Relaxed crystal structures

GaAl4Sb4As (I-4), relaxed in r2SCAN:
{"group": "I-4", "cell": {"a": 9.586, "c": 6.07}, "sites": [["Ga", "2a", 0, 0, 0], ["Al", "8g", 0.1908, 0.4054, 0.0165], ["As", "2c", 0, 0.5, 0.25], ["Sb", "8g", 0.2033, 0.8996, 0.2489]]}

Ga3Ir4As3S6 (R3), relaxed in r2SCAN:
{"group": "R3", "cell": {"a": 11.781, "c": 14.526}, "sites": [["Ir", "3a", 0, 0, 0.25], ["Ir", "3a", 0, 0, 0.7424], ["Ir", "9b", 0.3285, 0.1624, 0.4015], ["Ir", "9b", 0.6649, 0.8303, 0.5768], ["Ga", "9b", 0.8431, 0.0101, 0.1489], ["As", "9b", 0.1657, 0.9804, 0.83], ["Ga", "9b", 0.9272, 0.2035, 0.5571], ["As", "9b", 0.0593, 0.7896, 0.4291], ["S", "9b", 0.9343, 0.2168, 0.0594], ["S", "9b", 0.0731, 0.7975, 0.9206], ["S", "9b", 0.8323, 0.017, 0.6577], ["S", "9b", 0.1572, 0.969, 0.3261]]}

InGaAl5Sb6As (P1), relaxed in r2SCAN:
{"group": "P1", "cell": {"a": 7.526, "b": 7.526, "c": 7.527, "alpha": 99.56, "beta": 99.57, "gamma": 99.58}, "sites": [["Al", "1a", 0.015, 0.015, 0.015], ["Al", "1a", 0.1409, 0.5475, 0.2806], ["Al", "1a", 0.2827, 0.1499, 0.5536], ["Al", "1a", 0.5464, 0.2804, 0.1402], ["Ga", "1a", 0.4236, 0.7154, 0.8532], ["In", "1a", 0.7142, 0.8558, 0.4294], ["Al", "1a", 0.8564, 0.4338, 0.7214], ["As", "1a", 0.249, 0.2489, 0.2503], ["Sb", "1a", 0.3706, 0.8165, 0.5314], ["Sb", "1a", 0.5285, 0.3938, 0.8181], ["Sb", "1a", 0.676, 0.9711, 0.0915], ["Sb", "1a", 0.8172, 0.5122, 0.3869], ["Sb", "1a", 0.9786, 0.1211, 0.692], ["Sb", "1a", 0.1086, 0.6836, 0.9725]]}

InGaAl5Sb5As2 (P1), relaxed in r2SCAN:
{"group": "P1", "cell": {"a": 7.436, "b": 7.44, "c": 7.434, "alpha": 99.57, "beta": 99.52, "gamma": 99.56}, "sites": [["Al", "1a", 0.015, 0.015, 0.015], ["Al", "1a", 0.1371, 0.5487, 0.2804], ["Al", "1a", 0.2925, 0.1635, 0.5643], ["Al", "1a", 0.5412, 0.2831, 0.1179], ["Ga", "1a", 0.4213, 0.6974, 0.8476], ["In", "1a", 0.714, 0.8593, 0.4267], ["Al", "1a", 0.8316, 0.4307, 0.7209], ["As", "1a", 0.2522, 0.2517, 0.2504], ["Sb", "1a", 0.3692, 0.8194, 0.5331], ["As", "1a", 0.5232, 0.3927, 0.8144], ["Sb", "1a", 0.6697, 0.9675, 0.0821], ["Sb", "1a", 0.8078, 0.5086, 0.3814], ["Sb", "1a", 0.9778, 0.128, 0.6925], ["Sb", "1a", 0.1005, 0.6774, 0.966]]}

GaAl6Sb7 (R3), relaxed in r2SCAN:
{"group": "R3", "cell": {"a": 11.546, "c": 10.686}, "sites": [["Ga", "3a", 0, 0, 0], ["Al", "9b", 0.8094, 0.0477, 0.3329], ["Al", "9b", 0.1902, 0.9521, 0.6671], ["Sb", "3a", 0, 0, 0.2492], ["Sb", "9b", 0.8098, 0.0478, 0.5832], ["Sb", "9b", 0.1899, 0.9528, 0.9174]]}

InGa2Al10Sb11As2 (C2), relaxed in r2SCAN:
{"group": "I2", "cell": {"a": 15.601, "b": 6.116, "c": 15.601, "beta": 90.08}, "sites": [["In", "2a", 0, -0.0143, 0], ["Ga", "4c", 0.1966, 0.5, 0.9629], ["Al", "4c", 0.033, 0.4857, 0.2006], ["Al", "4c", 0.0716, 0.0095, 0.3821], ["Al", "4c", 0.1501, 0.0191, 0.7625], ["Al", "4c", 0.389, 0.9891, 0.9168], ["Al", "4c", 0.233, 0.0042, 0.1532], ["As", "4c", 0.0378, 0.2471, 0.6902], ["Sb", "4c", 0.1177, 0.2622, 0.0809], ["Sb", "4c", 0.0837, 0.737, 0.8755], ["Sb", "4c", 0.1504, 0.7537, 0.2681], ["Sb", "4c", 0.3118, 0.7539, 0.0377], ["Sb", "4c", 0.2705, 0.2499, 0.8459], ["Sb", "2b", 0.5, 0.249, 0]]}

GaAl6Sb7 (R3m), relaxed in r2SCAN:
{"group": "R3m", "cell": {"a": 4.364, "c": 74.825}, "sites": [["Ga", "3a", 0, 0, 0], ["Al", "3a", 0, 0, 0.1428], ["Al", "3a", 0, 0, 0.2858], ["Al", "3a", 0, 0, 0.4284], ["Al", "3a", 0, 0, 0.5715], ["Al", "3a", 0, 0, 0.714], ["Al", "3a", 0, 0, 0.8571], ["Sb", "3a", 0, 0, 0.0355], ["Sb", "3a", 0, 0, 0.1785], ["Sb", "3a", 0, 0, 0.3216], ["Sb", "3a", 0, 0, 0.4642], ["Sb", "3a", 0, 0, 0.6072], ["Sb", "3a", 0, 0, 0.7498], ["Sb", "3a", 0, 0, 0.8929]]}

GaAl6Sb7 (P63), relaxed in r2SCAN:
{"group": "P6_3", "cell": {"a": 11.507, "c": 7.171}, "sites": [["Ga", "2b", "1/3", "2/3", 0], ["Al", "6c", 0.7613, 0.8098, 0.0002], ["Al", "6c", 0.9048, 0.5236, -0.0002], ["Sb", "2b", "1/3", "2/3", 0.3724], ["Sb", "6c", 0.7616, 0.81, 0.374], ["Sb", "6c", 0.9037, 0.523, 0.3739]]}
